Relaxed structures from a DFT study of these cases:
- a Ga vacancy with added 2 H near the interface of amorphous HfO2 on amorphous InGa3Zn2O8
- a Ga vacancy near the interface of amorphous HfO2 on amorphous InGa3Zn2O8

They can include metastable forms and reference structures, such as a clean host or a free molecule. Learned potentials proposed many of the starting structures, and made any amorphous part.

A periodic cell (Ga29H2Hf40In10O160Zn20, charge -1), relaxed in r2SCAN:
261
Lattice="11 0 0 0 11 0 0 0 25.96" pbc="T T T"
O 6.351 8.407 0.05
O 1.262 1.285 0.244
Ga 1.857 9.274 0.477
Ga 0.849 4.446 0.642
O 4.311 10.979 0.629
O 4.56 5.728 0.705
O 0.698 7.864 0.698
In 9.326 2.553 0.945
O 3.515 8.437 0.886
Zn 4.631 1.915 0.997
O 10.345 5.671 0.961
O 7.764 9.985 1.426
O 7.227 5.89 1.71
Zn 7.043 0.794 1.795
O 1.936 5.5 1.789
Zn 7.154 7.986 1.842
In 9.861 9.866 1.772
O 1.08 10.236 1.857
O 10.178 1 2.133
Ga 1.181 1.302 2.073
O 6.137 2.646 2.08
Zn 5.74 4.616 2.092
Ga 4.48 9.75 2.086
O 0.703 3.253 2.245
Ga 0.528 6.74 2.245
O 3.129 1.988 2.306
O 9.204 7.734 2.26
In 3.491 6.798 2.463
O 8.832 3.704 2.578
Ga 8.922 5.578 2.564
Zn 2.786 3.825 2.768
O 5.25 8.056 2.846
O 5.655 10.993 3.044
O 1.69 7.805 3.18
O 4.309 4.987 3.407
O 3.301 10.057 3.476
Zn 7.441 2.866 3.632
O 10.627 5.768 3.578
Zn 3.932 0.916 3.717
Ga 1.468 9.61 3.663
O 8.053 0.978 3.87
Ga 0.301 4.093 3.921
O 10.29 9.7 3.928
O 1.199 0.778 4.022
O 8.183 6.063 4.278
In 10.072 0.858 4.386
In 9.132 7.938 4.438
Ga 6.887 10.673 4.41
O 7.196 8.876 4.498
O 2.037 4.189 4.617
Ga 5.511 7.932 4.701
O 3.536 6.987 4.943
O 10.337 2.936 4.992
O 6.47 3.714 4.992
Ga 3.538 5.149 5.181
O 1.572 9.358 5.541
O 3.979 1.317 5.617
Ga 7.239 5.237 5.601
O 6.018 6.589 5.836
In 1.811 0.969 6.011
O 6.407 0.145 6.081
Ga 2.866 8.223 6.139
Zn 5.176 2.838 6.156
O 4.67 8.937 6.221
O 9.787 7.85 6.402
O 10.669 0.296 6.528
Zn 10.972 9.33 6.667
Ga 10.596 3.34 6.787
O 4.129 4.457 6.778
Ga 4.643 10.796 6.759
O 10.854 5.126 7.01
O 1.226 2.548 7.208
O 8.168 5.055 7.21
Zn 5.863 7.62 7.431
O 2.855 10.788 7.368
Ga 9.393 6.423 7.525
O 6.389 2.418 7.58
O 2.187 7.567 7.728
Ga 7.053 0.659 7.803
O 9.387 2.396 7.809
Zn 1.152 5.895 8.132
O 8.481 10.471 8.155
Ga 9.973 0.665 8.311
O 7.619 7.508 8.355
O 5.447 10.895 8.445
Ga 4.358 4.725 8.659
O 4.699 6.757 8.742
O 0.416 9.793 8.663
In 7.791 3.536 8.764
Zn 1.975 2.513 8.889
O 10.498 6.724 9.02
Ga 2.25 10.255 8.98
O 3.84 2.97 9.175
Zn 5.357 1.793 9.342
Ga 7.946 9.087 9.271
Ga 3.064 7.446 9.434
O 6.08 4.648 9.477
O 2.587 5.542 9.537
O 7.36 1.49 9.629
Ga 10.944 8.353 9.745
O 3.582 9.223 9.71
O 2.021 0.736 10.004
In 6.367 6.659 10.128
O 9.995 0.968 10.193
O 6.455 8.913 10.319
O 8.895 3.915 10.547
O 9.311 8.781 10.521
O 1.444 3.158 10.629
O 1.503 7.887 10.611
H 10.794 5.772 10.697
Ga 5.002 10.035 10.688
H 8.69 5.5 10.752
O 4.946 0.857 11.002
Ga 8.24 0.943 11.118
Zn 0.599 0.29 11.231
O 8.183 6.263 11.159
In 3.291 2.023 11.341
Ga 2.059 4.89 11.291
O 0.166 5.241 11.427
In 10.539 3.067 11.512
O 3.635 4.05 11.805
O 5.08 6.769 11.789
Ga 8.927 7.751 12.047
O 0.278 9.704 12.204
Zn 7.977 3.986 12.329
O 4.699 9.544 12.447
O 8.017 10.598 12.364
O 7.762 2.064 12.519
Ga 4.826 5.164 12.545
Ga 1.184 8.106 12.486
O 10.737 1.361 12.733
O 2.122 6.351 12.803
O 2.572 0.896 12.937
O 10.493 7.278 12.954
O 6.339 4.369 13.11
Zn 5.829 8.165 13.105
O 1.115 3.675 13.244
Zn 9.841 10.47 13.195
O 7.708 7.82 13.369
O 9.484 4.334 13.597
Zn 3.432 10.241 13.612
Hf 0.217 5.463 13.717
Hf 7.248 0.822 14.081
Hf 1.259 1.854 14.122
O 2.067 8.611 14.115
O 4.269 5.231 14.405
O 5.486 2.05 14.696
Hf 3.173 6.932 14.725
Zn 8.344 6.729 14.799
O 8.771 10.681 14.833
O 4.949 7.937 14.905
Hf 5.742 4.031 15.049
O 0.52 0.055 15.204
O 8.201 2.168 15.335
O 1.581 5.685 15.28
O 5.978 10.622 15.308
O 2.703 2.343 15.539
O 10.825 2.474 15.483
O 10.071 5.878 15.498
O 3.25 10.536 15.527
O 7.351 5.133 15.558
Hf 9.244 3.949 15.775
Hf 9.773 0.847 16.101
Hf 4.506 0.976 16.137
Hf 1.484 9.528 16.13
O 7.797 7.796 16.298
Hf 6.071 8.88 16.466
O 2.625 7.655 16.599
O 10.922 8.109 16.666
O 5.432 3.989 17.034
Hf 0.69 6.245 17.038
O 10.994 4.143 17.097
Hf 1.801 3.047 17.207
O 10.095 10.389 17.508
O 5.891 1.212 17.615
O 8.46 4.319 17.614
O 5.376 7.191 17.558
Hf 6.84 5.687 17.782
Hf 9.098 8.514 17.751
O 3.47 1.946 17.924
O 9.414 1.851 17.89
O 7.455 9.745 17.889
O 2.134 10.077 17.879
O 2.221 4.893 17.989
O 4.883 9.727 17.961
O 0.966 1.72 18.45
Hf 3.607 8.098 18.438
O 8.205 6.869 18.723
Hf 5.28 2.878 18.793
Hf 9.998 3.661 18.884
O 10.72 5.795 18.875
O 1.602 7.535 18.978
Hf 10.043 0.428 19.243
Hf 6.388 10.963 19.246
Hf 2.651 0.488 19.314
O 6.043 4.83 19.394
O 10.102 8.462 19.54
O 3.785 6.516 19.727
O 6.9 2.113 19.801
Hf 1.742 5.644 19.915
O 4.606 0.923 19.992
O 3.195 9.446 20.097
O 8.348 10.813 20.143
O 0.718 3.874 20.215
O 8.785 4.532 20.202
O 0.75 10.809 20.17
O 4.191 3.452 20.422
Hf 9.443 6.495 20.432
O 9.807 2.103 20.47
Hf 0.938 8.781 20.539
O 6.137 9.748 20.966
O 2.335 1.643 21.074
Hf 4.718 5.328 21.182
Hf 7.619 3.254 21.314
O 0.384 6.785 21.254
O 8.07 7.693 21.332
Hf 0.52 2.299 21.508
O 2.608 5.536 21.737
Hf 8.113 9.628 21.844
Hf 4.342 9.016 21.859
O 10.283 9.483 21.928
Hf 4.189 2.001 21.974
O 6.613 4.876 21.974
O 5.317 7.167 22.028
O 2.271 8.392 22.145
O 9.098 5.631 22.415
O 6.194 2.112 22.483
O 4.154 10.933 22.481
O 4.231 3.991 22.898
Hf 7.269 6.639 22.938
O 8.604 2.838 23.024
O 0.397 3.515 23.044
Hf 1.604 6.697 23.096
O 0.454 0.926 23.203
O 8.712 10.75 23.529
O 7.316 8.648 23.556
Hf 10.716 10.12 23.75
O 3.222 1.723 23.935
Hf 9.663 4.407 23.938
O 0.276 8.147 23.919
O 4.368 8.917 23.996
Hf 7.008 2.146 24.398
O 0.248 5.738 24.411
O 3.156 6.394 24.37
O 5.86 5.94 24.471
Hf 3.902 10.84 24.527
O 6.07 0.248 24.591
Hf 1.347 2.228 24.581
O 8.549 6.351 24.718
Hf 4.116 4.511 24.792
O 1.946 10.105 24.819
Hf 7.538 9.963 25.196
O 8.112 3.751 25.312
Hf 4.714 7.455 25.346
O 5.38 2.974 25.362
Hf 10.251 7.25 25.396
O 10.7 3.314 25.531
O 2.327 3.871 25.496
O 9.651 9.367 25.537
Zn 7.212 5.398 25.833
O 8.034 1.139 25.94

A periodic cell (Ga29H2Hf40In10O160Zn20, charge -1), relaxed in r2SCAN:
261
Lattice="11 0 0 0 11 0 0 0 25.96" pbc="T T T"
O 6.394 8.396 0.049
O 1.24 1.266 0.221
Ga 1.89 9.277 0.487
Ga 0.887 4.453 0.617
O 4.326 10.972 0.626
O 4.59 5.726 0.705
O 0.727 7.87 0.702
O 10.383 5.676 0.949
O 3.548 8.436 0.884
Zn 4.657 1.905 0.993
In 9.373 2.562 0.953
O 7.793 9.982 1.429
O 7.248 5.886 1.719
Zn 7.073 0.794 1.788
O 1.963 5.49 1.782
In 9.888 9.862 1.776
Zn 7.175 7.985 1.851
O 1.114 10.242 1.87
O 10.194 0.999 2.149
Ga 1.192 1.29 2.059
O 6.165 2.64 2.07
Zn 5.763 4.607 2.089
Ga 4.497 9.75 2.092
O 0.714 3.244 2.22
Ga 0.555 6.733 2.243
O 3.133 1.974 2.282
O 9.219 7.723 2.28
In 3.519 6.792 2.459
O 8.867 3.716 2.588
Ga 8.941 5.596 2.583
Zn 2.798 3.812 2.746
O 5.271 8.06 2.853
O 5.666 0.004 3.028
O 1.723 7.808 3.152
O 4.315 4.965 3.391
O 3.323 10.05 3.496
Zn 7.465 2.87 3.626
O 10.657 5.763 3.578
Zn 3.926 0.915 3.71
Ga 1.488 9.604 3.682
O 8.066 0.988 3.896
Ga 0.307 4.075 3.892
O 10.292 9.709 3.922
O 1.211 0.786 4.041
O 8.208 6.079 4.299
In 10.084 0.851 4.406
Ga 6.883 10.687 4.408
In 9.14 7.965 4.457
O 7.199 8.893 4.514
O 2.044 4.147 4.611
Ga 5.511 7.955 4.715
O 6.453 3.74 4.946
O 3.539 6.96 4.917
O 10.357 2.954 5.01
Ga 3.543 5.129 5.16
O 1.518 9.245 5.525
O 3.939 1.374 5.594
Ga 7.215 5.251 5.585
O 6.01 6.61 5.845
In 1.791 1.159 6.013
O 6.325 0.159 6.051
Zn 5.165 2.862 6.12
Ga 2.837 8.168 6.119
O 4.624 8.926 6.228
O 9.784 7.878 6.427
O 10.69 0.314 6.552
Zn 0 9.336 6.728
Ga 4.564 10.806 6.721
Ga 10.517 3.411 6.807
O 4.112 4.472 6.775
O 1.185 2.693 7.244
O 8.126 5.067 7.196
O 10.755 5.196 7.152
O 2.762 10.809 7.282
O 6.348 2.449 7.542
Ga 9.259 6.506 7.535
Zn 5.802 7.606 7.463
O 9.303 2.399 7.736
O 2.157 7.494 7.707
Ga 6.969 0.682 7.774
Zn 1.207 5.811 8.094
O 8.397 10.481 8.106
Ga 9.887 0.688 8.273
O 7.586 7.539 8.33
O 5.34 10.943 8.411
Ga 4.352 4.724 8.662
O 0.413 9.743 8.698
In 7.756 3.545 8.755
O 4.663 6.747 8.792
Zn 1.914 2.563 8.936
Ga 2.222 10.293 8.923
O 3.798 2.993 9.188
O 10.179 6.814 9.218
Zn 5.287 1.797 9.342
Ga 7.859 9.132 9.273
Ga 3.005 7.443 9.43
O 6.061 4.644 9.482
O 2.542 5.508 9.525
O 7.268 1.5 9.58
O 3.493 9.232 9.707
H 9.445 6.542 9.846
O 2.036 0.772 9.952
O 9.954 0.875 10.131
Ga 10.897 8.622 10.072
In 6.372 6.64 10.177
O 6.331 8.905 10.248
O 8.901 3.637 10.512
O 1.451 7.747 10.603
O 9.133 8.808 10.593
O 1.406 3.145 10.7
Ga 4.928 10.039 10.697
H 10.758 5.788 10.803
O 4.9 0.86 11.03
Ga 8.229 1.132 11.063
O 8.206 6.204 11.086
Zn 0.628 0.398 11.197
Ga 2.038 4.891 11.292
In 3.257 2.043 11.378
O 0.153 5.231 11.483
In 10.496 3.091 11.665
O 3.603 4.06 11.846
O 5.074 6.739 11.845
O 0.226 9.622 11.895
Zn 7.947 4.271 12.122
Ga 8.808 7.628 12.062
O 7.866 10.714 12.233
O 4.618 9.525 12.449
O 7.828 2.192 12.536
Ga 1.182 8.065 12.483
Ga 4.819 5.137 12.613
O 10.707 1.264 12.699
O 2.121 6.331 12.814
O 2.455 0.909 12.926
Zn 9.701 10.478 12.932
O 10.459 7.303 12.953
O 6.327 4.287 13.118
Zn 5.786 8.172 13.111
O 0.984 3.647 13.292
O 7.664 7.842 13.436
O 9.385 4.458 13.582
Zn 3.358 10.284 13.585
Hf 0.183 5.477 13.737
Hf 7.171 0.896 13.956
O 2.017 8.62 14.09
Hf 1.173 1.826 14.219
O 4.285 5.192 14.475
O 5.338 1.931 14.735
Hf 3.162 6.907 14.708
O 8.713 10.753 14.661
Zn 8.335 6.686 14.803
O 4.936 7.908 14.914
Hf 5.751 3.91 15.064
O 0.434 0.07 15.279
O 10.498 2.422 15.262
O 1.57 5.709 15.258
O 6.04 10.524 15.278
O 7.947 2.226 15.354
O 10.07 5.851 15.541
O 3.138 10.611 15.483
O 2.421 2.534 15.607
O 7.3 5.13 15.572
Hf 9.166 3.929 15.712
Hf 9.624 0.818 16.051
Hf 1.447 9.53 16.14
Hf 4.66 0.688 16.253
O 7.835 7.72 16.348
Hf 6.1 8.796 16.433
O 2.608 7.667 16.573
O 10.914 8.095 16.699
O 0.077 4.017 17.048
Hf 0.687 6.218 17.015
O 5.46 3.967 17.058
Hf 1.924 3.088 17.395
O 10.009 10.371 17.495
O 8.494 4.328 17.602
O 5.387 7.213 17.603
O 6.056 1.184 17.671
O 4.763 9.816 17.65
Hf 6.864 5.676 17.763
Hf 9.096 8.483 17.803
O 9.441 1.847 17.866
O 3.566 1.856 17.917
O 2.11 10.037 17.899
O 2.275 5.006 17.976
O 7.401 9.662 17.964
Hf 3.601 8.123 18.398
O 1.014 1.646 18.508
Hf 5.368 2.849 18.801
Hf 10.031 3.642 18.834
O 10.746 5.769 18.845
O 8.21 6.835 18.769
O 1.633 7.564 19.008
Hf 10.178 0.449 19.193
Hf 6.556 0.017 19.327
Hf 2.741 0.434 19.328
O 6.086 4.816 19.395
O 10.124 8.425 19.57
O 3.815 6.528 19.726
O 7.002 2.124 19.841
Hf 1.788 5.675 19.914
O 4.717 0.914 20.004
O 0.833 3.845 20.123
O 3.363 9.453 20.053
O 8.847 4.504 20.19
O 0.828 10.766 20.197
O 8.479 10.822 20.16
O 9.894 2.103 20.45
O 4.24 3.433 20.405
Hf 9.471 6.458 20.432
Hf 0.937 8.764 20.565
O 6.24 9.756 20.989
O 2.417 1.608 21.06
Hf 4.761 5.323 21.15
O 0.412 6.748 21.265
Hf 7.694 3.274 21.35
O 8.143 7.679 21.363
Hf 0.606 2.307 21.469
O 2.656 5.522 21.733
Hf 4.422 9.005 21.846
Hf 8.203 9.618 21.862
Hf 4.256 1.992 21.975
O 6.646 4.873 21.976
O 5.377 7.158 22.018
O 10.351 9.458 21.958
O 2.337 8.377 22.102
O 9.116 5.578 22.409
O 6.252 2.108 22.497
O 4.22 10.92 22.479
O 4.275 3.976 22.889
Hf 7.306 6.63 22.943
O 0.445 3.51 23.015
O 8.66 2.814 23.052
Hf 1.662 6.69 23.09
O 0.516 0.92 23.174
O 8.779 10.743 23.544
O 7.367 8.647 23.562
Hf 10.79 10.125 23.773
O 3.265 1.706 23.934
Hf 9.709 4.396 23.944
O 0.35 8.145 23.926
O 4.41 8.9 23.989
Hf 7.053 2.14 24.414
O 0.298 5.73 24.399
O 3.203 6.383 24.366
O 5.902 5.933 24.476
Hf 3.947 10.823 24.521
O 6.114 0.239 24.607
Hf 1.385 2.219 24.565
O 8.597 6.347 24.712
Hf 4.161 4.501 24.78
O 1.983 10.1 24.821
Hf 7.587 9.955 25.198
O 8.152 3.753 25.324
O 5.417 2.968 25.363
Hf 10.303 7.245 25.385
Hf 4.753 7.447 25.354
O 10.742 3.314 25.519
O 2.37 3.858 25.487
O 9.701 9.36 25.545
Zn 7.26 5.403 25.84
O 8.085 1.137 25.949

A periodic cell (Ga29H2Hf40In10O160Zn20, charge -1), relaxed in r2SCAN:
261
Lattice="11 0 0 0 11 0 0 0 25.96" pbc="T T T"
O 6.366 8.396 0.054
O 1.238 1.267 0.227
Ga 1.876 9.264 0.475
Ga 0.862 4.441 0.62
O 4.319 10.96 0.628
O 4.58 5.718 0.698
O 0.7 7.867 0.705
In 9.354 2.537 0.944
O 3.533 8.42 0.881
Zn 4.645 1.895 0.986
O 10.36 5.666 0.956
O 7.782 9.97 1.43
O 7.239 5.87 1.715
Zn 7.06 0.776 1.791
O 1.951 5.48 1.773
Zn 7.164 7.971 1.849
In 9.877 9.836 1.776
O 1.102 10.223 1.862
O 10.188 0.974 2.14
Ga 1.19 1.276 2.06
O 6.153 2.618 2.072
Zn 5.759 4.586 2.077
Ga 4.502 9.727 2.082
O 0.709 3.232 2.227
Ga 0.551 6.72 2.239
O 3.13 1.961 2.288
O 9.203 7.71 2.275
In 3.519 6.774 2.446
O 8.854 3.69 2.578
Ga 8.937 5.568 2.562
Zn 2.784 3.8 2.741
O 5.274 8.035 2.853
O 5.669 10.973 3.035
O 1.723 7.78 3.163
O 4.316 4.946 3.38
O 3.326 10.029 3.478
Zn 7.461 2.84 3.621
O 10.648 5.753 3.573
Zn 3.936 0.892 3.7
Ga 1.498 9.582 3.661
O 8.063 0.957 3.888
Ga 0.303 4.067 3.9
O 10.3 9.665 3.937
O 1.21 0.748 4.029
O 8.212 6.028 4.296
In 10.083 0.822 4.383
Ga 6.892 10.647 4.408
In 9.148 7.909 4.457
O 7.217 8.853 4.51
O 2.04 4.16 4.605
Ga 5.527 7.911 4.715
O 3.577 6.946 4.919
O 10.351 2.906 4.976
O 6.448 3.696 4.95
Ga 3.557 5.109 5.147
O 1.575 9.268 5.519
O 3.954 1.307 5.595
Ga 7.226 5.197 5.584
O 6.064 6.59 5.864
In 1.808 1.024 6.011
O 6.362 0.114 6.063
Zn 5.168 2.804 6.12
Ga 2.889 8.173 6.118
O 4.674 8.897 6.226
O 9.828 7.791 6.435
O 10.684 0.271 6.534
Zn -0.001 9.306 6.644
Ga 4.603 10.762 6.733
Ga 10.558 3.318 6.771
O 4.128 4.436 6.758
O 10.811 5.112 7
O 1.215 2.593 7.214
O 8.139 4.983 7.202
O 2.813 10.762 7.329
O 6.345 2.372 7.545
Ga 9.301 6.385 7.508
Zn 5.941 7.589 7.48
O 9.331 2.364 7.745
O 2.239 7.469 7.705
Ga 6.995 0.592 7.803
Zn 1.293 5.763 7.919
O 8.438 10.384 8.077
Ga 9.888 0.636 8.257
O 7.734 7.468 8.391
O 5.376 10.855 8.429
Ga 4.389 4.676 8.639
O 0.493 9.605 8.605
In 7.758 3.454 8.759
O 4.769 6.706 8.761
Zn 1.933 2.443 8.912
Ga 2.273 10.205 8.963
O 10.52 6.547 9.072
O 3.795 2.959 9.175
Zn 5.297 1.762 9.317
Ga 8.015 9.084 9.333
O 2.589 5.505 9.447
Ga 3.134 7.396 9.43
O 6.089 4.573 9.474
O 7.282 1.401 9.572
Ga 0.035 8.235 9.702
O 3.608 9.177 9.694
H 10.451 5.981 9.892
O 2.039 0.684 9.977
O 9.942 0.705 10.087
In 6.429 6.572 10.193
O 6.485 8.888 10.299
O 8.838 3.271 10.623
O 9.414 8.617 10.557
O 1.38 3.067 10.66
O 1.545 7.879 10.654
Ga 5.031 10.029 10.674
O 4.886 0.85 10.985
Ga 8.263 1.309 11.112
Ga 1.971 4.842 11.136
O 8.201 5.995 11.106
Zn 0.549 0.513 11.162
In 3.269 2.036 11.384
O 0.222 5.31 11.474
H 10.421 9.46 11.545
O 4.993 6.811 11.737
In 10.545 3.296 11.774
O 3.541 4.101 11.792
Ga 8.924 7.39 12.011
O 0.157 9.763 12.137
Zn 7.877 4.211 12.168
O 8.046 10.855 12.305
Ga 1.202 8.083 12.516
O 4.749 9.593 12.458
O 7.451 2.247 12.572
Ga 4.679 5.247 12.581
O 10.707 1.397 12.706
O 2.5 0.894 12.948
O 2.176 6.44 12.908
O 10.512 7.328 12.998
O 6.259 4.536 13.096
Zn 5.847 8.157 13.068
O 7.726 7.794 13.314
Zn 9.738 10.681 13.257
O 1.12 3.644 13.401
O 9.479 4.393 13.526
Zn 3.454 10.269 13.621
Hf 0.302 5.491 13.713
Hf 7.112 0.923 14.021
O 2.022 8.72 14.102
Hf 1.212 1.806 14.218
O 4.232 5.275 14.468
O 5.324 2.092 14.689
Hf 3.169 7.004 14.748
Zn 8.363 6.788 14.806
O 8.596 10.728 14.848
O 4.954 7.996 14.883
Hf 5.75 4.057 15.011
O 0.366 0.04 15.186
O 8.017 2.251 15.346
O 1.604 5.742 15.313
O 5.871 10.671 15.316
O 10.594 2.433 15.366
O 7.343 5.189 15.542
O 10.08 5.891 15.482
O 3.14 10.625 15.521
O 2.573 2.37 15.641
Hf 9.204 3.979 15.705
Hf 9.603 0.868 16.113
Hf 4.473 0.985 16.173
Hf 1.416 9.581 16.158
O 7.781 7.827 16.306
Hf 6.054 8.929 16.455
O 2.595 7.754 16.602
O 10.883 8.126 16.679
O 5.444 4.029 17.017
O 0.029 4.098 17.049
Hf 0.659 6.262 17.024
Hf 1.854 3.108 17.347
O 5.357 7.243 17.547
O 10.081 10.417 17.515
O 5.903 1.248 17.626
O 8.478 4.362 17.58
Hf 6.838 5.73 17.738
Hf 9.08 8.544 17.766
O 9.364 1.863 17.913
O 4.842 9.789 17.924
O 7.437 9.788 17.884
O 2.089 10.139 17.898
O 3.492 1.97 17.987
O 2.237 4.99 18.004
Hf 3.595 8.144 18.433
O 0.942 1.749 18.513
O 8.197 6.895 18.722
Hf 5.321 2.923 18.783
Hf 9.989 3.674 18.845
O 10.713 5.802 18.851
O 1.596 7.583 18.995
Hf 10.066 0.457 19.248
Hf 6.406 0.008 19.259
Hf 2.671 0.493 19.354
O 6.038 4.885 19.365
O 10.097 8.48 19.549
O 3.79 6.574 19.745
O 6.923 2.144 19.808
Hf 1.742 5.695 19.923
O 4.635 0.93 20.022
O 3.208 9.481 20.1
O 0.74 3.9 20.184
O 8.784 4.546 20.173
O 0.757 10.835 20.212
O 8.365 10.835 20.154
O 4.224 3.465 20.417
Hf 9.441 6.498 20.417
O 9.803 2.139 20.479
Hf 0.927 8.805 20.555
O 6.155 9.748 20.959
O 2.362 1.669 21.087
Hf 4.736 5.346 21.16
Hf 7.667 3.258 21.325
O 0.38 6.793 21.256
O 8.085 7.693 21.339
Hf 0.539 2.329 21.485
O 2.62 5.543 21.734
Hf 8.124 9.63 21.845
Hf 4.36 9.017 21.852
O 10.289 9.48 21.94
Hf 4.223 2.01 21.972
O 6.629 4.876 21.955
O 5.338 7.169 22.037
O 2.285 8.394 22.137
O 9.104 5.608 22.404
O 6.226 2.113 22.488
O 4.175 10.932 22.482
O 4.25 3.994 22.891
Hf 7.281 6.632 22.933
O 8.63 2.829 23.043
O 0.415 3.521 23.035
Hf 1.621 6.7 23.095
O 0.466 0.927 23.186
O 8.722 10.752 23.535
O 7.332 8.645 23.56
Hf 10.727 10.129 23.755
O 3.242 1.719 23.941
Hf 9.676 4.407 23.942
O 0.294 8.151 23.922
O 4.385 8.912 23.989
Hf 7.031 2.139 24.404
O 0.267 5.737 24.411
O 3.169 6.388 24.37
O 5.878 5.931 24.467
Hf 3.918 10.835 24.523
O 6.085 0.244 24.601
Hf 1.359 2.217 24.566
O 8.567 6.342 24.713
Hf 4.131 4.5 24.784
O 1.964 10.098 24.819
Hf 7.552 9.954 25.198
O 8.127 3.747 25.321
Hf 4.733 7.448 25.334
O 5.395 2.969 25.363
Hf 10.266 7.248 25.39
O 10.713 3.308 25.521
O 2.341 3.858 25.487
O 9.663 9.362 25.539
Zn 7.226 5.394 25.833
O 8.057 1.128 25.944
